Relaxed crystal structures

RbMgCl3 (P63/mmc), relaxed in r2SCAN+rVV10:
{"group": "P6_3/mmc", "cell": {"a": 7.034, "c": 11.776}, "sites": [["Rb", "2a", 0, 0, 0], ["Rb", "2c", "1/3", "2/3", 0.25], ["Mg", "4f", "1/3", "2/3", 0.6185], ["Cl", "6g", 0.5, 0, 0], ["Cl", "6h", 0.8275, 0.655, 0.25]]}

CsSrBr3 (Cmcm), relaxed in r2SCAN+rVV10:
{"group": "Cmcm", "cell": {"a": 4.508, "b": 14.563, "c": 11.578}, "sites": [["Cs", "4c", 0, 0.2519, 0.25], ["Sr", "4a", 0, 0, 0], ["Br", "4c", 0, 0.9456, 0.25], ["Br", "8f", 0, 0.6372, 0.044]]}

LiBaCl3 (Cmcm), relaxed in r2SCAN+rVV10:
{"group": "Cmcm", "cell": {"a": 4.195, "b": 12.127, "c": 9.464}, "sites": [["Ba", "4c", 0, 0.2526, 0.25], ["Li", "4a", 0, 0, 0], ["Cl", "4c", 0, 0.9426, 0.25], ["Cl", "8f", 0, 0.6367, 0.0536]]}

CsBeCl3 (Pnma), relaxed in r2SCAN+rVV10:
{"group": "Pnma", "cell": {"a": 5.868, "b": 7.082, "c": 13.065}, "sites": [["Cs", "4c", 0.2621, 0.25, 0.1254], ["Be", "4c", 0.6504, 0.25, 0.6764], ["Cl", "4c", 0.785, 0.25, 0.8226], ["Cl", "8d", 0.7391, 0.0108, 0.6084]]}

CsSrCl3 (Pnma), relaxed in r2SCAN+rVV10:
{"group": "Pnma", "cell": {"a": 9.167, "b": 4.459, "c": 16.072}, "sites": [["Cs", "4c", 0.4071, 0.25, 0.8244], ["Sr", "4c", 0.1746, 0.25, 0.0601], ["Cl", "4c", 0.3109, 0.25, 0.2153], ["Cl", "4c", 0.1625, 0.25, 0.4946], ["Cl", "4c", 0.0215, 0.25, 0.8989]]}

NaBaCl3 (Cmcm), relaxed in r2SCAN+rVV10:
{"group": "Cmcm", "cell": {"a": 4.255, "b": 12.804, "c": 9.792}, "sites": [["Ba", "4c", 0, 0.2523, 0.25], ["Na", "4a", 0, 0, 0], ["Cl", "4c", 0, 0.9248, 0.25], ["Cl", "8f", 0, 0.6429, 0.0588]]}

LiBaCl3 (C2221), relaxed in r2SCAN+rVV10:
{"group": "C222_1", "cell": {"a": 4.331, "b": 12.153, "c": 9.343}, "sites": [["Li", "4a", 0.1167, 0, 0], ["Ba", "4b", 0, 0.2541, 0.25], ["Cl", "4b", 0, 0.943, 0.25], ["Cl", "8c", 0.0064, 0.3597, 0.5564]]}

CsSrBr3 (Cmcm), relaxed in r2SCAN:
{"group": "Cmcm", "cell": {"a": 4.548, "b": 15.066, "c": 11.553}, "sites": [["Cs", "4c", 0, 0.2535, 0.25], ["Sr", "4a", 0, 0, 0], ["Br", "4c", 0, 0.9414, 0.25], ["Br", "8f", 0, 0.633, 0.0462]]}
